Relaxed point defects in BaLa2O4 (Fd-3m)

Each is one defect in a periodic cell, named by the atoms that it adds and removes. Nearby atoms may have rearranged, and its site needn't be the most stable one. Unless it was free, the lattice is the bulk crystal's, which may come from another functional.

O in place of one Ba atom (Ba7La16O33, charge -1, atomic moments summing to 0.9 μB), loosely relaxed in r2SCAN:
56
Lattice="0 0 10.494 0 -10.494 0 10.494 0 0" pbc="T T T"
La 5.172 -10.456 0.018
La 0.031 -5.318 0.012
La 2.611 -2.594 0.021
O 7.558 -10.277 0.13
O 5.432 -8.029 0.209
O 2.461 -5.049 0.202
O 0.16 -2.908 0.231
Ba 6.572 -3.905 1.31
O 10.227 -0.262 1.48
O 7.699 -8.087 2.43
O 5.499 -10.32 2.465
O 0.197 -5.063 2.494
O 2.417 -2.832 2.467
La 7.839 -10.48 2.558
La 5.253 -7.859 2.643
La 2.68 -5.298 2.616
La 0.022 -2.772 2.631
O 0.014 -10.469 2.777
O 5.117 -5.412 2.83
O 8.104 -2.395 2.808
O 2.977 -7.564 2.959
Ba 3.896 -1.279 3.927
Ba 9.194 -6.617 3.954
O 10.33 -2.381 5.021
O 8.106 -0.155 5.004
O 5.116 -7.66 5.103
O 2.849 -5.408 5.084
La 2.65 -7.866 5.245
La 5.268 -5.232 5.262
La 7.869 -2.577 5.261
La 0.023 -10.468 5.356
O 7.716 -5.001 5.438
O 5.462 -2.773 5.447
O 2.425 -10.302 5.471
O 0.203 -8.078 5.46
Ba 6.586 -9.196 6.57
Ba 1.324 -3.919 6.551
O 0.145 -10.319 7.65
O 2.445 -8.039 7.685
O 5.466 -5.016 7.69
O 7.708 -2.755 7.69
La 2.63 -10.47 7.925
La 0.018 -7.848 7.912
La 7.898 -5.211 7.886
La 5.249 -2.592 7.903
O 8.054 -7.638 8.018
O 10.331 -5.42 8.054
O 2.816 -2.446 8.055
O 5.049 -0.17 8.057
Ba 3.936 -6.554 9.196
Ba 9.225 -1.269 9.315
O 10.17 -7.573 10.188
O 2.887 -0.315 10.191
O 8.051 -5.404 10.298
O 5.054 -2.433 10.319
La 7.865 -7.863 10.471

O in place of one La atom (Ba8La15O33, charge +1, atomic moments summing to 1.7 μB), loosely relaxed in r2SCAN:
56
Lattice="0 0 10.494 0 -10.494 0 10.494 0 0" pbc="T T T"
La 10.462 -5.32 0.032
La 5.169 -0.032 0.028
O 7.606 -10.39 0.196
O 5.419 -8.113 0.208
O 2.38 -5.072 0.206
O 0.097 -2.888 0.197
Ba 6.552 -3.935 1.02
Ba 1.3 -9.194 1.362
O 4.983 -5.506 2.202
O 7.661 -8.106 2.389
O 2.384 -2.83 2.392
O 5.384 -10.21 2.493
La 5.296 -7.767 2.504
La 2.723 -5.191 2.504
O 0.276 -5.11 2.496
La 10.444 -2.678 2.608
La 7.816 -0.051 2.608
O 8.019 -2.478 2.784
O 10.262 -0.228 2.805
O 2.863 -7.624 2.907
Ba 9.174 -6.589 3.882
Ba 3.908 -1.318 3.881
O 10.309 -2.398 5.056
O 8.088 -0.186 5.056
La 2.487 -8.006 5.218
La 7.781 -2.697 5.223
La 10.429 -0.061 5.227
O 5.039 -7.062 5.263
O 4.771 -5.711 5.273
O 3.422 -5.441 5.261
O 2.46 -10.261 5.406
O 0.231 -8.024 5.408
O 8.303 -4.948 5.616
O 5.543 -2.211 5.601
Ba 6.524 -9.377 6.574
Ba 1.108 -3.962 6.574
O 0.165 -10.317 7.644
O 2.413 -8.075 7.593
O 7.644 -2.847 7.672
La 7.802 -5.308 7.822
La 5.189 -2.678 7.82
La 10.446 -7.913 7.877
La 2.575 -0.042 7.873
O 8.017 -7.822 8.005
O 2.67 -2.476 8.008
O 10.297 -5.481 8.136
O 5.001 -0.187 8.131
O 5.599 -4.908 8.379
Ba 9.139 -1.353 9.168
Ba 3.902 -6.593 9.251
O 10.288 -7.773 10.287
O 8.118 -5.572 10.264
O 4.912 -2.371 10.277
O 2.716 -0.201 10.282
La 7.859 -7.979 10.436
La 2.515 -2.632 10.443

O in place of one La atom (Ba8La15O33, charge +3), loosely relaxed in r2SCAN:
56
Lattice="0 0 10.494 0 -10.494 0 10.494 0 0" pbc="T T T"
La 10.485 -5.312 0.038
La 5.185 -0.005 0.037
O 7.635 -10.371 0.202
O 5.439 -8.15 0.186
O 2.342 -5.051 0.181
O 0.117 -2.869 0.204
Ba 6.561 -3.926 0.953
Ba 1.317 -9.169 1.355
O 4.878 -5.61 1.854
O 7.658 -8.095 2.4
O 2.388 -2.83 2.387
O 5.392 -10.19 2.489
La 5.294 -7.776 2.531
La 2.71 -5.207 2.528
O 0.296 -5.097 2.491
La 10.451 -2.651 2.604
La 7.843 -0.033 2.602
O 7.999 -2.487 2.786
O 10.275 -0.213 2.797
O 2.856 -7.632 2.923
Ba 9.196 -6.591 3.883
Ba 3.891 -1.292 3.877
O 10.298 -2.375 5.045
O 8.121 -0.201 5.045
La 2.53 -7.957 5.249
O 5.039 -7.142 5.201
O 3.373 -5.448 5.207
La 7.829 -2.66 5.228
La 10.479 -0.016 5.22
O 2.481 -10.244 5.42
O 0.245 -8.012 5.42
O 4.756 -5.758 5.432
O 8.406 -4.873 5.635
O 5.604 -2.077 5.646
Ba 6.505 -9.384 6.532
Ba 1.113 -3.986 6.539
O 0.185 -10.31 7.636
O 2.423 -8.073 7.649
O 7.656 -2.833 7.639
La 7.84 -5.311 7.803
La 5.179 -2.653 7.805
La 10.459 -7.911 7.873
La 2.587 -0.024 7.876
O 8.011 -7.788 8.003
O 2.689 -2.469 8.005
O 10.269 -5.464 8.133
O 5.035 -0.226 8.139
O 5.708 -4.77 8.566
Ba 9.162 -1.346 9.136
Ba 3.953 -6.549 9.307
O 8.156 -5.529 10.234
O 4.96 -2.338 10.242
O 10.283 -7.749 10.285
O 2.75 -0.204 10.287
La 7.879 -7.977 10.44
La 2.516 -2.609 10.438

O in place of one La atom (Ba8La15O33, charge -1, atomic moments summing to 1.7 μB), loosely relaxed in r2SCAN:
56
Lattice="0 0 10.494 0 -10.494 0 10.494 0 0" pbc="T T T"
La 5.287 -10.454 0.037
O 0.234 -2.821 0.127
O 7.734 -10.31 0.181
O 5.546 -8.078 0.201
O 2.472 -5.033 0.193
Ba 6.604 -3.949 1.097
Ba 1.38 -9.151 1.341
O 5.031 -5.491 2.318
O 0.26 -5.046 2.344
O 5.543 -10.286 2.415
O 7.825 -8.061 2.427
O 2.479 -2.802 2.424
La 2.785 -5.221 2.543
La 0.038 -2.636 2.588
La 7.929 -0.014 2.596
La 5.398 -7.776 2.71
O 8.103 -2.459 2.74
O 10.386 -0.213 2.769
O 2.92 -7.633 2.852
Ba 9.4 -6.556 3.934
Ba 3.998 -1.209 3.908
O 1.572 -5.575 4.92
O 5.034 -8.164 4.995
O 10.311 -2.38 4.994
O 8.174 -0.235 5.001
La 7.836 -2.69 5.187
La 0.055 -0.011 5.215
La 2.787 -7.948 5.261
O 2.83 -5.175 5.323
O 0.262 -8.147 5.441
O 2.473 -10.297 5.457
O 8.296 -4.937 5.555
O 5.613 -2.179 5.59
Ba 6.603 -9.389 6.537
Ba 1.008 -3.723 6.764
O 0.238 -10.361 7.666
O 2.479 -8.065 7.682
O 7.75 -2.842 7.654
La 7.84 -5.309 7.803
La 5.269 -2.657 7.837
La 2.669 -10.489 7.893
La 0.038 -7.901 7.851
O 8.105 -7.755 8.031
O 10.314 -5.496 8.109
O 2.818 -2.403 8.087
O 5.071 -0.196 8.14
O 5.618 -4.906 8.317
Ba 9.186 -1.311 9.175
Ba 3.996 -6.585 9.283
O 10.389 -7.72 10.276
O 8.177 -5.49 10.259
O 5.066 -2.351 10.295
O 2.835 -0.16 10.328
La 7.931 -7.894 10.474
La 0.056 -5.272 10.479
La 2.664 -2.598 10.492

O in place of one La atom (Ba8La15O33, charge -3), loosely relaxed in r2SCAN:
56
Lattice="0 0 10.494 0 -10.494 0 10.494 0 0" pbc="T T T"
La 5.304 -10.468 0.019
La 7.922 -7.853 0.012
La 2.675 -2.602 0.005
O 7.754 -10.294 0.2
O 5.533 -8.091 0.201
O 2.454 -5.004 0.201
O 0.234 -2.775 0.152
Ba 6.607 -3.947 1.146
Ba 1.379 -9.15 1.339
O 5.002 -5.51 2.278
O 0.203 -5.003 2.301
O 5.53 -10.289 2.398
O 2.474 -2.768 2.438
O 7.804 -8.04 2.451
La 7.921 -10.478 2.64
La 2.73 -5.198 2.649
La 0.032 -2.639 2.607
La 5.357 -7.775 2.712
O 8.099 -2.426 2.741
O 2.885 -7.658 2.833
O 10.372 -0.192 2.778
Ba 3.998 -1.183 3.944
Ba 9.436 -6.529 3.959
O 1.605 -5.68 4.819
O 5.002 -8.214 4.974
O 10.364 -2.41 5.002
O 8.179 -0.205 5.019
O 3.017 -5.292 5.195
La 7.849 -2.703 5.188
La 0.059 -0.033 5.247
La 2.733 -7.842 5.293
O 2.454 -10.29 5.484
O 0.201 -8.19 5.484
O 8.186 -4.985 5.508
O 5.591 -2.276 5.543
Ba 6.607 -9.336 6.547
Ba 1.208 -3.868 6.625
O 0.236 -10.341 7.711
O 2.481 -8.044 7.72
O 7.741 -2.822 7.665
La 0.04 -7.887 7.846
La 7.847 -5.298 7.79
La 5.268 -2.682 7.813
La 2.677 -10.475 7.887
O 8.106 -7.746 8.062
O 10.363 -5.492 8.08
O 2.828 -2.402 8.08
O 5.065 -0.169 8.134
O 5.59 -4.951 8.226
Ba 9.196 -1.312 9.177
Ba 3.996 -6.546 9.315
O 10.373 -7.711 10.296
O 8.185 -5.474 10.287
O 5.062 -2.353 10.322
O 2.839 -0.16 10.327
La 0.063 -5.241 10.457

O in place of one La atom (Ba8La15O33, charge -5), loosely relaxed in r2SCAN:
56
Lattice="0 0 10.494 0 -10.494 0 10.494 0 0" pbc="T T T"
La 5.324 -10.481 0.009
La 0.012 -5.165 0.011
O 5.576 -8.18 0.14
La 7.894 -7.793 0.064
O 2.311 -4.915 0.138
La 2.697 -2.6 0.067
O 7.817 -10.257 0.229
O 0.235 -2.672 0.228
Ba 6.586 -3.908 1.209
Ba 1.27 -9.224 1.27
O 4.847 -5.643 1.586
O 5.576 -10.347 2.31
O 0.135 -4.913 2.313
O 7.747 -7.987 2.498
O 2.503 -2.741 2.501
La 7.893 -10.419 2.691
O 2.699 -7.789 2.704
La 0.072 -2.599 2.689
La 5.246 -7.705 2.779
La 2.791 -5.24 2.78
O 8.106 -2.383 2.807
O 10.337 -0.156 2.871
Ba 9.545 -6.46 4.031
Ba 4.032 -0.944 4.03
O 4.309 -6.184 4.307
O 4.843 -8.9 4.845
O 1.598 -5.648 4.843
O 10.296 -2.379 5.084
O 8.111 -0.195 5.085
La 7.81 -2.675 5.218
La 0.017 -10.473 5.327
La 2.791 -7.705 5.256
O 8.206 -4.945 5.541
O 5.537 -2.293 5.542
O 2.314 -10.363 5.578
O 0.127 -8.176 5.582
Ba 6.586 -9.287 6.579
Ba 1.201 -3.907 6.581
O 7.698 -2.788 7.707
O 0.235 -10.262 7.822
O 2.502 -7.989 7.755
La 7.816 -5.274 7.809
La 5.216 -2.677 7.812
La 2.697 -10.422 7.889
La 0.07 -7.802 7.894
O 8.105 -7.684 8.104
O 10.302 -5.406 8.108
O 2.806 -2.385 8.106
O 5.091 -0.192 8.106
O 5.54 -4.953 8.189
Ba 9.197 -1.293 9.199
Ba 4.033 -6.458 9.548
O 10.337 -7.62 10.337
O 8.106 -5.398 10.293
O 5.091 -2.386 10.298
O 2.87 -0.159 10.333

O in place of one La atom (Ba8La15O33, charge -2, atomic moments summing to 0.9 μB), loosely relaxed in r2SCAN:
56
Lattice="0 0 10.494 0 -10.494 0 10.494 0 0" pbc="T T T"
La 5.295 -10.482 0.009
La 2.686 -2.594 0.003
O 0.239 -2.801 0.139
O 7.736 -10.302 0.19
O 5.536 -8.096 0.195
O 2.465 -5.023 0.193
Ba 6.622 -3.935 1.148
Ba 1.372 -9.152 1.341
O 5.012 -5.523 2.262
O 5.536 -10.294 2.396
O 7.798 -8.051 2.435
O 0.263 -5.04 2.353
O 2.495 -2.806 2.431
La 2.765 -5.226 2.53
La 7.921 -10.492 2.632
La 0.054 -2.633 2.615
La 5.373 -7.803 2.683
O 2.893 -7.641 2.842
O 8.125 -2.442 2.756
O 10.386 -0.207 2.781
Ba 9.392 -6.544 3.949
Ba 4.01 -1.205 3.93
O 1.533 -5.607 4.882
O 5.012 -8.219 4.964
O 10.374 -2.358 4.99
O 8.173 -0.187 5.009
La 7.846 -2.689 5.201
La 0.038 -0.007 5.242
La 2.765 -7.958 5.259
O 2.803 -5.212 5.28
O 2.467 -10.294 5.464
O 0.265 -8.14 5.451
O 8.273 -4.946 5.544
O 5.589 -2.292 5.548
Ba 6.617 -9.338 6.55
Ba 1.046 -3.749 6.742
O 0.242 -10.351 7.692
O 2.497 -8.059 7.679
O 7.742 -2.823 7.671
La 7.851 -5.292 7.8
La 5.265 -2.678 7.815
La 2.692 -10.486 7.892
La 0.055 -7.877 7.858
O 8.127 -7.739 8.044
O 10.377 -5.502 8.134
O 2.82 -2.4 8.09
O 5.064 -0.167 8.122
O 5.594 -4.947 8.197
Ba 9.192 -1.298 9.193
Ba 4.011 -6.559 9.284
O 10.385 -7.712 10.287
O 8.175 -5.484 10.302
O 5.06 -2.368 10.326
O 2.833 -0.157 10.328
La 7.921 -7.86 10.486
La 0.037 -5.251 10.485

O in place of one La atom (Ba8La15O33, charge -4, atomic moments summing to 0.9 μB), loosely relaxed in r2SCAN:
56
Lattice="0 0 10.494 0 -10.494 0 10.494 0 0" pbc="T T T"
La 7.843 -7.884 0.032
La 2.612 -2.644 0.028
O 5.522 -8.246 0.131
La 10.438 -5.22 0.069
O 2.244 -4.964 0.132
La 5.272 -0.053 0.074
O 7.742 -10.335 0.244
O 0.16 -2.746 0.245
Ba 1.336 -9.155 1.362
O 4.69 -5.8 1.377
Ba 6.498 -3.997 1.361
O 5.511 -10.298 2.436
O 0.19 -4.98 2.431
O 7.738 -8.015 2.475
O 2.471 -2.754 2.472
La 7.882 -10.456 2.685
La 5.293 -7.718 2.707
La 2.771 -5.202 2.707
La 0.029 -2.609 2.686
O 8.089 -2.395 2.83
O 2.808 -7.688 2.883
O 10.343 -0.149 2.852
O 5.189 -5.3 3.424
Ba 9.377 -6.532 3.999
Ba 3.956 -1.12 3.998
O 4.962 -8.296 4.974
O 2.183 -5.534 4.971
O 10.326 -2.353 5.072
O 8.141 -0.17 5.071
La 7.812 -2.679 5.248
La 0.019 -10.476 5.312
La 2.722 -7.769 5.326
O 2.385 -10.284 5.537
O 0.204 -8.111 5.538
O 8.315 -4.927 5.605
O 5.564 -2.168 5.61
Ba 6.539 -9.353 6.604
Ba 1.138 -3.955 6.607
O 7.664 -2.824 7.724
O 0.199 -10.296 7.773
O 2.447 -8.045 7.784
La 7.789 -5.297 7.84
La 5.192 -2.701 7.844
La 2.652 -10.469 7.924
La 0.022 -7.845 7.923
O 8.07 -7.744 8.088
O 5.494 -4.998 8.062
O 2.75 -2.419 8.087
O 10.28 -5.474 8.183
O 5.023 -0.209 8.186
Ba 9.163 -1.33 9.204
Ba 3.985 -6.503 9.443
O 10.303 -7.699 10.368
O 8.039 -5.476 10.356
O 5.019 -2.453 10.359
O 2.798 -0.186 10.37

Ba in place of one O atom (Ba9La16O31, charge +2, atomic moments summing to 0.8 μB), loosely relaxed in r2SCAN:
56
Lattice="0 0 10.494 0 -10.494 0 10.494 0 0" pbc="T T T"
La 7.865 -7.798 0.019
La 10.473 -5.144 0.016
La 2.696 -2.628 0.017
La 5.351 -0.021 0.017
O 5.358 -8.049 0.217
O 2.445 -5.135 0.216
O 0.227 -2.579 0.248
O 7.916 -10.266 0.252
Ba 0.268 -10.227 0.613
Ba 2.465 -8.029 0.628
Ba 6.59 -3.904 1.321
O 5.476 -10.244 2.431
O 0.252 -5.016 2.43
O 7.7 -8.025 2.456
O 2.467 -2.79 2.452
La 5.417 -7.821 2.683
La 2.675 -5.073 2.684
La 10.484 -2.659 2.749
O 5.079 -5.416 2.792
O 8.081 -2.411 2.819
La 7.832 -0.006 2.751
O 10.226 -0.264 2.989
Ba 9.325 -6.605 3.928
Ba 3.887 -1.169 3.928
O 5.033 -7.652 5.049
O 2.841 -5.457 5.048
O 10.321 -2.406 5.148
O 8.087 -0.173 5.149
La 5.304 -5.189 5.172
La 7.866 -2.627 5.216
La 0.028 -10.465 5.318
O 7.734 -5.066 5.372
O 5.428 -2.759 5.371
La 2.661 -7.831 5.461
O 2.458 -10.232 5.59
O 0.26 -8.036 5.589
Ba 6.566 -9.132 6.582
Ba 1.36 -3.927 6.583
O 5.53 -4.963 7.541
O 7.626 -2.868 7.58
O 2.522 -7.971 7.846
La 7.926 -5.251 7.785
La 5.244 -2.569 7.785
La 2.667 -10.476 7.944
O 0.231 -10.263 7.9
La 0.018 -7.828 7.946
O 8.078 -7.661 8.124
O 10.325 -5.376 8.117
O 2.833 -2.414 8.122
O 5.12 -0.17 8.117
Ba 9.036 -1.456 8.969
Ba 4.198 -6.295 9.056
O 8.069 -5.398 10.266
O 5.097 -2.424 10.267
O 10.342 -7.613 10.407
O 2.884 -0.147 10.406

Ba in place of one O atom (Ba9La16O31, charge +4), loosely relaxed in r2SCAN:
56
Lattice="0 0 10.494 0 -10.494 0 10.494 0 0" pbc="T T T"
La 7.859 -7.809 0.014
La 10.437 -5.122 0.004
La 2.686 -2.634 0.01
La 5.373 -0.056 0.005
O 7.901 -10.272 0.243
O 0.223 -2.597 0.241
O 5.313 -8.057 0.262
O 2.436 -5.182 0.26
Ba 2.486 -8.002 0.369
Ba 0.216 -10.28 0.578
Ba 6.591 -3.904 1.339
O 5.461 -10.244 2.43
O 0.252 -5.032 2.429
O 7.687 -8.027 2.477
O 2.463 -2.799 2.473
La 5.474 -7.86 2.702
O 4.977 -5.516 2.69
La 2.636 -5.012 2.702
La 10.472 -2.653 2.763
O 8.095 -2.397 2.814
La 7.838 -0.02 2.762
O 10.278 -0.211 2.967
Ba 9.328 -6.597 3.957
Ba 3.892 -1.164 3.957
O 5.001 -7.662 5.034
O 2.829 -5.489 5.031
La 5.318 -5.173 5.107
O 10.344 -2.373 5.144
O 8.119 -0.153 5.143
La 7.886 -2.612 5.214
La 0.057 -10.434 5.311
O 7.722 -5.062 5.326
O 5.435 -2.767 5.324
O 2.496 -10.127 5.58
O 0.357 -7.994 5.584
La 2.733 -7.756 5.749
Ba 6.551 -9.154 6.581
Ba 1.337 -3.943 6.583
O 5.528 -4.966 7.444
O 7.604 -2.891 7.559
La 7.919 -5.252 7.747
La 5.242 -2.577 7.748
O 0.239 -10.256 7.885
La 10.447 -7.842 7.945
La 2.654 -0.045 7.943
O 8.06 -7.674 8.131
O 10.302 -5.397 8.121
O 2.821 -2.432 8.129
O 5.103 -0.193 8.121
O 2.54 -7.954 8.151
Ba 9.022 -1.472 8.921
Ba 4.365 -6.13 9.171
O 8.037 -5.425 10.256
O 5.071 -2.457 10.256
O 10.387 -7.664 10.402
O 2.836 -0.106 10.402

Ba in place of one O atom (Ba9La16O31, charge -2), loosely relaxed in r2SCAN:
56
Lattice="0 0 10.494 0 -10.494 0 10.494 0 0" pbc="T T T"
La 5.096 -10.374 0.078
La 0.115 -5.394 0.071
O 7.582 -10.252 0.176
O 0.244 -2.914 0.17
Ba 3.787 -6.685 1.064
Ba 1.177 -9.317 1.191
Ba 6.528 -3.965 1.346
O 7.68 -8.074 2.441
O 2.413 -2.803 2.43
O 5.567 -10.374 2.574
O 0.11 -4.918 2.573
La 10.482 -2.596 2.556
La 7.889 -0.007 2.562
O 8.067 -2.421 2.784
O 10.285 -0.199 2.833
O 5.154 -5.33 3.021
La 5.393 -8.036 3.128
La 2.444 -5.087 3.146
Ba 9.181 -6.572 3.938
Ba 3.922 -1.318 3.936
O 10.335 -2.448 5.042
O 8.052 -0.168 5.042
La 7.9 -2.603 5.221
La 10.458 -0.045 5.248
La 2.521 -7.979 5.263
La 5.315 -5.174 5.291
O 2.394 -10.359 5.45
O 0.145 -8.104 5.446
O 5.021 -7.703 5.438
O 2.797 -5.477 5.45
O 7.739 -5.006 5.461
O 5.495 -2.75 5.462
Ba 6.597 -9.268 6.775
Ba 1.232 -3.902 6.793
O 2.261 -8.234 7.573
O 0.085 -10.408 7.683
O 5.625 -4.866 7.667
O 7.787 -2.709 7.663
La 10.398 -7.935 7.887
La 7.96 -5.168 7.92
La 5.332 -2.53 7.918
La 2.558 -0.099 7.889
O 8.046 -7.594 8.029
O 2.909 -2.443 8.026
O 10.283 -5.535 8.09
O 4.963 -0.2 8.095
Ba 3.949 -6.561 8.371
Ba 9.174 -1.321 9.318
O 5.412 -8.118 9.925
O 2.371 -5.083 9.893
O 10.154 -7.771 10.254
O 8.126 -5.393 10.33
O 5.106 -2.362 10.331
O 2.722 -0.338 10.259
La 7.697 -7.795 10.474
La 2.704 -2.799 10.468

Ba in place of one O atom (Ba9La16O31, charge -4, atomic moments summing to 0.9 μB), loosely relaxed in r2SCAN:
56
Lattice="0 0 10.494 0 -10.494 0 10.494 0 0" pbc="T T T"
La 5.153 -10.416 0.024
La 0.098 -5.411 0.047
La 7.731 -7.821 0.051
O 0.172 -2.905 0.075
O 7.615 -10.302 0.173
Ba 1.183 -9.32 1.189
Ba 4.184 -6.628 1.3
Ba 6.55 -3.88 1.337
O 7.871 -8.269 2.34
O 5.515 -0.173 2.31
O 2.198 -2.672 2.364
O 0.055 -4.946 2.469
La 10.359 -2.599 2.487
La 7.827 -0.051 2.671
O 10.258 -0.218 2.778
O 8.008 -2.475 2.87
La 2.399 -4.956 3.056
O 4.586 -4.237 3.07
La 5.51 -8.361 3.396
Ba 9.087 -6.617 3.915
Ba 4.012 -1.504 3.885
O 10.394 -2.471 4.97
La 5.333 -5.244 5.099
La 2.588 -7.899 5.225
O 8.241 -0.278 5.194
La 0.067 -0.045 5.17
O 2.684 -5.389 5.344
La 7.93 -2.629 5.302
O 2.473 -10.359 5.41
O 0.165 -8.107 5.433
O 7.858 -4.98 5.523
O 5.567 -2.754 5.536
O 4.827 -7.567 5.778
Ba 6.617 -9.289 6.712
Ba 1.168 -3.887 6.724
O 0.178 -10.43 7.639
O 2.257 -8.201 7.583
O 5.572 -4.957 7.573
O 7.765 -2.783 7.741
La 10.401 -7.969 7.839
La 2.632 -0.06 7.803
La 7.908 -5.25 7.899
La 5.288 -2.624 7.878
O 8.078 -7.634 8.047
O 2.842 -2.47 8.024
O 10.335 -5.553 8.113
O 5.003 -0.272 8.056
Ba 3.908 -6.561 8.491
Ba 9.166 -1.277 9.236
O 5.408 -8.092 9.972
O 10.21 -7.785 10.24
O 2.731 -0.251 10.206
O 8.137 -5.402 10.312
O 2.46 -5.031 10.336
O 5.034 -2.429 10.279
La 2.649 -2.698 10.476

Ba in place of one O atom (Ba9La16O31, charge +3, atomic moments summing to 0.3 μB), relaxed in r2SCAN:
56
Lattice="0 0 10.494 0 -10.494 0 10.494 0 0" pbc="T T T"
La 7.867 -7.799 0.02
La 10.479 -5.137 0.014
La 2.696 -2.626 0.018
La 5.358 -0.013 0.013
O 7.911 -10.259 0.242
O 2.473 -5.195 0.248
O 0.236 -2.584 0.239
O 5.298 -8.018 0.253
Ba 0.244 -10.248 0.6
Ba 2.512 -7.983 0.617
Ba 6.57 -3.923 1.308
O 5.475 -10.228 2.433
O 0.267 -5.019 2.434
O 7.714 -8.039 2.468
O 2.453 -2.776 2.464
La 5.47 -7.837 2.732
La 2.658 -5.021 2.73
O 5.017 -5.477 2.757
La 10.467 -2.66 2.752
O 8.071 -2.422 2.807
La 7.832 -0.026 2.753
O 10.244 -0.246 2.967
Ba 9.326 -6.593 3.938
Ba 3.899 -1.166 3.938
O 5.044 -7.649 5.074
O 2.843 -5.449 5.07
O 10.314 -2.402 5.14
O 8.092 -0.181 5.14
La 5.31 -5.183 5.167
La 7.862 -2.632 5.214
La 0.027 -10.466 5.318
O 7.727 -5.072 5.367
O 5.422 -2.765 5.364
La 2.663 -7.828 5.459
O 2.456 -10.224 5.569
O 0.268 -8.036 5.57
Ba 6.579 -9.144 6.59
Ba 1.348 -3.916 6.591
O 5.542 -4.949 7.522
O 7.616 -2.878 7.575
La 7.93 -5.251 7.78
La 5.244 -2.562 7.779
La 2.665 -10.482 7.928
O 0.234 -10.26 7.89
O 2.505 -7.988 7.857
La 0.011 -7.83 7.928
O 8.072 -7.663 8.148
O 10.33 -5.38 8.129
O 2.832 -2.42 8.146
O 5.117 -0.164 8.128
Ba 9.031 -1.463 8.944
Ba 4.196 -6.298 8.976
O 8.094 -5.421 10.284
O 5.075 -2.397 10.283
O 10.417 -7.656 10.406
O 2.84 -0.073 10.406

Ba in place of one O atom (Ba9La16O31, charge +1, atomic moments summing to 0.5 μB), loosely relaxed in r2SCAN:
56
Lattice="0 0 10.494 0 -10.494 0 10.494 0 0" pbc="T T T"
La 7.874 -7.806 0.026
La 10.476 -5.151 0.012
La 2.689 -2.619 0.025
La 5.346 -0.017 0.014
O 5.401 -8.05 0.179
O 2.441 -5.09 0.178
O 7.908 -10.271 0.258
O 0.221 -2.586 0.254
Ba 0.313 -10.179 0.712
Ba 2.51 -7.986 0.673
Ba 6.586 -3.908 1.312
O 5.48 -10.271 2.408
O 0.223 -5.01 2.409
O 7.697 -8.043 2.457
O 2.451 -2.801 2.451
La 5.379 -7.818 2.654
La 2.674 -5.12 2.657
O 5.099 -5.395 2.802
La 10.475 -2.68 2.753
O 8.06 -2.433 2.829
La 7.811 -0.014 2.757
O 10.17 -0.319 3.025
Ba 9.346 -6.636 3.903
Ba 3.857 -1.152 3.903
O 5.043 -7.64 5.041
O 2.851 -5.446 5.041
La 5.305 -5.189 5.169
La 7.867 -2.628 5.227
O 10.319 -2.419 5.165
O 8.073 -0.175 5.167
La 0.03 -10.463 5.314
La 2.645 -7.847 5.396
O 7.744 -5.066 5.381
O 5.43 -2.749 5.381
O 2.453 -10.262 5.613
O 0.23 -8.04 5.615
Ba 6.564 -9.114 6.578
Ba 1.376 -3.928 6.578
O 5.535 -4.957 7.544
O 7.634 -2.861 7.599
O 2.517 -7.976 7.81
La 7.932 -5.25 7.789
La 5.245 -2.562 7.789
La 2.668 -10.455 7.948
O 0.236 -10.258 7.896
La 0.04 -7.826 7.951
O 8.081 -7.659 8.127
O 10.332 -5.365 8.111
O 2.836 -2.411 8.125
O 5.131 -0.163 8.111
Ba 4.181 -6.309 9.037
Ba 9.061 -1.432 8.998
O 8.069 -5.394 10.263
O 5.101 -2.423 10.264
O 10.348 -7.615 10.403
O 2.88 -0.138 10.404

Ba in place of one O atom (Ba9La16O31, charge -1, atomic moments summing to 0.6 μB), loosely relaxed in r2SCAN:
56
Lattice="0 0 10.494 0 -10.494 0 10.494 0 0" pbc="T T T"
La 5.106 -10.405 0.07
La 0.083 -5.38 0.067
O 7.582 -10.249 0.173
O 0.248 -2.912 0.168
Ba 3.783 -6.682 1.008
Ba 1.167 -9.33 1.193
Ba 6.496 -3.989 1.351
O 7.686 -8.075 2.458
O 2.411 -2.787 2.456
La 10.464 -2.582 2.546
O 5.576 -10.326 2.579
O 0.172 -4.907 2.575
La 7.9 -0.029 2.551
O 8.055 -2.437 2.782
O 10.285 -0.198 2.842
O 5.066 -5.452 3.034
La 5.462 -8.016 3.122
La 2.479 -5.012 3.131
Ba 9.229 -6.566 3.93
Ba 3.926 -1.271 3.938
O 10.325 -2.446 5.034
O 8.047 -0.177 5.034
La 7.897 -2.606 5.224
La 2.501 -7.986 5.268
La 5.336 -5.163 5.307
La 10.449 -0.046 5.257
O 5.02 -7.699 5.394
O 2.807 -5.471 5.4
O 7.732 -5.023 5.447
O 5.479 -2.763 5.442
O 2.392 -10.342 5.456
O 0.149 -8.101 5.459
Ba 6.608 -9.276 6.757
Ba 1.222 -3.892 6.768
O 2.275 -8.22 7.564
O 0.094 -10.396 7.693
O 5.613 -4.877 7.656
O 7.775 -2.72 7.658
La 10.396 -7.932 7.898
La 7.959 -5.167 7.916
La 5.33 -2.529 7.912
La 2.557 -0.101 7.898
O 8.036 -7.597 8.038
O 2.904 -2.456 8.033
O 10.286 -5.524 8.096
O 4.968 -0.193 8.097
Ba 3.951 -6.56 8.362
Ba 9.17 -1.327 9.307
O 5.391 -8.12 10.018
O 2.358 -5.113 9.976
O 10.158 -7.762 10.266
O 8.112 -5.385 10.331
O 5.118 -2.368 10.323
O 2.731 -0.343 10.267
La 7.708 -7.8 10.468
La 2.708 -2.797 10.466
